Relaxed crystal structures

Hf2TiNbN4 (P4/mmm), relaxed in r2SCAN:
{"group": "P4/mmm", "cell": {"a": 4.438, "c": 4.444}, "sites": [["Nb", "1a", 0, 0, 0], ["Ti", "1c", 0.5, 0.5, 0], ["Hf", "2e", 0, 0.5, 0.5], ["N", "1b", 0, 0, 0.5], ["N", "1d", 0.5, 0.5, 0.5], ["N", "2f", 0, 0.5, 0]]}

Hf2Ti3NbN6 (C2/m), relaxed in r2SCAN:
{"group": "C2/m", "cell": {"a": 5.355, "b": 9.3, "c": 5.329, "beta": 109.21}, "sites": [["Hf", "4g", 0, 0.1657, 0], ["Nb", "2b", 0, 0.5, 0], ["Ti", "2c", 0, 0, 0.5], ["Ti", "4h", 0, 0.6587, 0.5], ["N", "4i", 0.2482, 0, 0.2631], ["N", "8j", 0.2555, 0.3301, 0.2622]]}

HfTiNb4 (P4/mmm), relaxed in r2SCAN:
{"group": "P4/mmm", "cell": {"a": 3.352, "c": 9.909}, "sites": [["Hf", "1a", 0, 0, 0], ["Nb", "2h", 0.5, 0.5, 0.1875], ["Nb", "2g", 0, 0, 0.3338], ["Ti", "1d", 0.5, 0.5, 0.5]]}

HfTiV4 (F-43m), relaxed in r2SCAN:
{"group": "F-43m", "cell": {"a": 7.276}, "sites": [["Hf", "4a", 0, 0, 0], ["Ti", "4c", 0.25, 0.25, 0.25], ["V", "16e", 0.6253, 0.6253, 0.6253]]}

Hf2ZrTi2N5 (I4/mmm), relaxed in r2SCAN:
{"group": "I4/mmm", "cell": {"a": 3.141, "c": 22.258}, "sites": [["Zr", "2a", 0, 0, 0], ["Hf", "4e", 0, 0, 0.196], ["Ti", "4e", 0, 0, 0.4009], ["N", "2b", 0, 0, 0.5], ["N", "4e", 0, 0, 0.0998], ["N", "4e", 0, 0, 0.3007]]}

Hf3TiN4 (Pm-3m), relaxed in PBEsol:
{"group": "Pm-3m", "cell": {"a": 4.444}, "sites": [["Ti", "1a", 0, 0, 0], ["Hf", "3c", 0, 0.5, 0.5], ["N", "1b", 0.5, 0.5, 0.5], ["N", "3d", 0.5, 0, 0]]}

HfTiN2 (I41/amd), relaxed in PBEsol:
{"group": "I4_1/amd", "origin": 2, "cell": {"a": 4.381, "c": 8.718}, "sites": [["Hf", "4a", 0, 0.75, 0.125], ["Ti", "4b", 0, 0.25, 0.375], ["N", "8e", 0, 0.25, 0.1278]]}

Hf2Ti3NbN6 (P4/mmm), relaxed in r2SCAN:
{"group": "P4/mmm", "cell": {"a": 3.098, "c": 13.15}, "sites": [["Nb", "1a", 0, 0, 0], ["Ti", "2h", 0.5, 0.5, 0.1584], ["Hf", "2g", 0, 0, 0.3332], ["Ti", "1d", 0.5, 0.5, 0.5], ["N", "1c", 0.5, 0.5, 0], ["N", "2g", 0, 0, 0.1663], ["N", "2h", 0.5, 0.5, 0.3302], ["N", "1b", 0, 0, 0.5]]}

Hf3TiN4 (I4/mmm), relaxed in PBEsol:
{"group": "I4/mmm", "cell": {"a": 4.444, "c": 8.878}, "sites": [["Ti", "2a", 0, 0, 0], ["Hf", "2b", 0, 0, 0.5], ["Hf", "4d", 0, 0.5, 0.25], ["N", "4c", 0, 0.5, 0], ["N", "4e", 0, 0, 0.2481]]}
